Relaxed point defects in GaSi2Be2N5 (P21)

Each is one defect in a periodic cell, named by the atoms that it adds and removes. Nearby atoms may have rearranged, and its site needn't be the most stable one. Unless it was free, the lattice is the bulk crystal's, which may come from another functional.

One interstitial H atom (Be16Ga8HN40Si16, net moment 1 μB), relaxed in r2SCAN with the lattice free:
81
Lattice="7.6818 -0.0014 -7.3027 -10.2475 -4.7699 -0.0072 -10.2503 4.7759 -0.0083" pbc="T T T"
Si -8.546 0.007 -7.291
Si -3.418 -0.012 -7.289
Si 1.684 0.001 -7.284
Si 6.831 0.002 -7.282
N -6.913 -0.638 -7.212
N -1.781 -0.64 -7.212
N 3.318 -0.62 -7.207
N -1.786 4.137 -7.213
N -9.436 -0.439 -5.902
N -4.312 -0.449 -5.9
N 0.805 -0.446 -5.891
N -4.302 4.353 -5.883
N -6.13 -2.987 -5.828
N -1 -2.99 -5.826
Ga -4.289 -2.369 -5.785
Ga 0.842 -2.368 -5.78
Be -11.133 -0.008 -5.804
Be -6.016 -0.02 -5.792
Be -0.886 -0.015 -5.796
Be 4.231 -0.005 -5.789
N -6.152 1.754 -5.8
N -1.001 1.786 -5.825
Ga -4.302 2.406 -5.782
Ga 0.835 2.411 -5.775
Be -13.688 0.035 -4.386
Be -8.573 0.03 -4.387
Be -3.448 0.025 -4.389
Be 1.677 0.025 -4.383
N -8.49 -3.004 -4.27
N -3.362 -3.001 -4.27
Si -6.89 -2.403 -4.323
Si -1.761 -2.402 -4.324
N -11.957 -0.636 -4.346
N -6.836 -0.643 -4.337
N -1.708 -0.639 -4.341
N -8.499 1.77 -4.263
N -3.366 1.768 -4.271
Si -6.897 2.365 -4.314
Si -1.765 2.371 -4.325
N -6.835 4.13 -4.342
N -14.575 -0.622 -3.054
N -5.98 -3.028 -2.971
N -9.449 -0.617 -3.044
N -4.326 -0.617 -3.041
N 0.802 -0.618 -3.037
Si -16.174 -0.015 -2.994
Si -11.049 -0.016 -2.99
Si -5.929 -0.017 -2.983
Si -0.796 -0.011 -2.991
N -11.106 1.748 -2.974
N -5.983 1.746 -2.961
N -0.856 1.75 -2.97
Be -9.364 -2.358 -2.925
Be -4.254 -2.361 -2.938
Be -9.37 2.417 -2.925
Be -4.249 2.411 -2.927
Be -11.921 -2.398 -1.517
Be -6.794 -2.4 -1.506
N -16.93 -0.595 -1.487
N -11.805 -0.605 -1.486
N -6.689 -0.601 -1.481
N -1.554 -0.589 -1.487
Ga -18.769 0.024 -1.539
Ga -13.65 -0.012 -1.533
Ga -8.525 0.023 -1.532
Ga -3.404 0.031 -1.53
N -13.658 1.906 -1.458
Be -11.917 2.364 -1.527
Be -6.801 2.377 -1.508
N -8.494 -2.832 -1.413
N -8.494 1.945 -1.414
N -3.377 1.947 -1.408
N -11.02 -3.016 -0.103
N -11.001 1.733 -0.106
N -16.139 1.762 -0.1
N -5.908 1.756 -0.093
H -12.805 3.004 -0.074
Si -14.517 -2.389 -0.022
Si -9.38 -2.39 -0.022
Si -14.483 2.395 -0.018
Si -9.38 2.383 -0.023
